Relaxed structures: Pb(111) on MgO(001) (rock salt structure)

The metal film is strained to fit the substrate, and the learned potential PET-MAD placed it. DFT then relaxed the substrate's upper half and the film's two nearest planes, with the rest of the film rigid.

The strained film alone (28 Pb atoms), relaxed in r2SCAN+rVV10:
28
Lattice="-5.9329 0 0 -2.9665 -11.8659 0 0 0 29.7572" pbc="T T F"
Pb -2.9 -9.898 15.143
Pb -5.868 -8.188 15.147
Pb -5.865 -4.802 15.14
Pb -5.862 -1.417 15.14
Pb -5.86 -11.581 15.161
Pb -2.897 -6.509 15.158
Pb -2.89 -3.113 15.169
Pb -7.902 -11.549 17.896
Pb -4.938 -9.833 17.892
Pb -7.903 -8.163 17.894
Pb -4.938 -6.443 17.893
Pb -1.971 -4.767 17.895
Pb -4.936 -3.062 17.897
Pb -1.97 -1.366 17.894
Pb -3.968 -11.449 20.983
Pb -6.934 -9.754 20.983
Pb -3.968 -8.059 20.983
Pb -6.934 -6.364 20.983
Pb -3.967 -4.669 20.983
Pb -1.001 -2.974 20.983
Pb -3.967 -1.279 20.983
Pb -5.945 -11.449 23.844
Pb -2.979 -9.754 23.844
Pb -5.945 -8.059 23.844
Pb -2.979 -6.364 23.844
Pb -5.945 -4.669 23.844
Pb -2.979 -2.974 23.844
Pb -5.945 -1.279 23.844

The substrate's slab alone (32 Mg and 32 O atoms), relaxed in r2SCAN+rVV10:
64
Lattice="-5.9329 0 0 -2.9665 -11.8659 0 0 0 29.7572" pbc="T T F"
O -7.416 -10.383 5.5
O -4.45 -10.383 5.5
Mg -5.933 -8.899 5.54
Mg -2.966 -8.899 5.54
O -7.416 -7.416 5.5
O -4.45 -7.416 5.5
Mg -5.933 -5.933 5.54
Mg -2.966 -5.933 5.54
O -4.45 -4.45 5.5
O -1.483 -4.45 5.5
Mg -5.933 -2.967 5.54
Mg -2.966 -2.967 5.54
O -4.45 -1.483 5.5
O -1.483 -1.483 5.5
Mg -2.966 0 5.54
Mg 0 0 5.54
Mg -7.416 -10.383 7.622
Mg -4.45 -10.383 7.622
O -5.933 -8.899 7.622
O -2.966 -8.899 7.622
Mg -7.416 -7.416 7.622
Mg -4.45 -7.416 7.622
O -5.933 -5.933 7.622
O -2.966 -5.933 7.622
Mg -4.45 -4.45 7.622
Mg -1.483 -4.45 7.622
O -5.933 -2.966 7.622
O -2.966 -2.966 7.622
Mg -4.45 -1.483 7.622
Mg -1.483 -1.483 7.622
O -2.966 0 7.622
O 0 0 7.622
O -7.416 -10.383 9.72
O -4.45 -10.383 9.72
Mg -5.933 -8.899 9.72
Mg -2.966 -8.899 9.72
O -7.416 -7.416 9.72
O -4.45 -7.416 9.72
Mg -5.933 -5.933 9.72
Mg -2.966 -5.933 9.72
O -4.45 -4.45 9.72
O -1.483 -4.45 9.72
Mg -5.933 -2.966 9.72
Mg -2.966 -2.966 9.72
O -4.45 -1.483 9.72
O -1.483 -1.483 9.72
Mg -2.966 0 9.72
Mg 0 0 9.72
Mg -7.416 -10.383 11.801
Mg -4.45 -10.383 11.801
O -5.933 -8.899 11.841
O -2.967 -8.899 11.841
Mg -7.416 -7.416 11.801
Mg -4.45 -7.416 11.801
O -5.933 -5.933 11.841
O -2.967 -5.933 11.841
Mg -4.45 -4.45 11.801
Mg -1.483 -4.45 11.801
O -5.933 -2.966 11.841
O -2.967 -2.966 11.841
Mg -4.45 -1.483 11.801
Mg -1.483 -1.483 11.801
O -2.967 0 11.841
O 0 0 11.841

The strained film alone (28 Pb atoms), relaxed in r2SCAN+rVV10:
28
Lattice="-5.9329 0 0 -2.9665 -11.8659 0 0 0 29.7572" pbc="T T F"
Pb -5.723 -11.557 14.011
Pb -2.756 -9.862 14.011
Pb -5.723 -8.167 14.011
Pb -2.756 -6.472 14.011
Pb -5.723 -4.777 14.011
Pb -2.756 -3.082 14.011
Pb -5.723 -1.386 14.011
Pb -7.743 -11.511 16.749
Pb -4.777 -9.815 16.749
Pb -7.743 -8.12 16.749
Pb -4.777 -6.425 16.749
Pb -1.81 -4.73 16.749
Pb -4.777 -3.035 16.749
Pb -1.81 -1.34 16.749
Pb -3.761 -11.51 19.852
Pb -6.727 -9.815 19.852
Pb -3.761 -8.12 19.852
Pb -6.727 -6.425 19.852
Pb -3.761 -4.73 19.852
Pb -0.794 -3.035 19.852
Pb -3.761 -1.34 19.852
Pb -5.739 -11.51 22.712
Pb -2.772 -9.815 22.712
Pb -5.739 -8.12 22.712
Pb -2.772 -6.425 22.712
Pb -5.739 -4.73 22.712
Pb -2.772 -3.035 22.712
Pb -5.739 -1.34 22.712
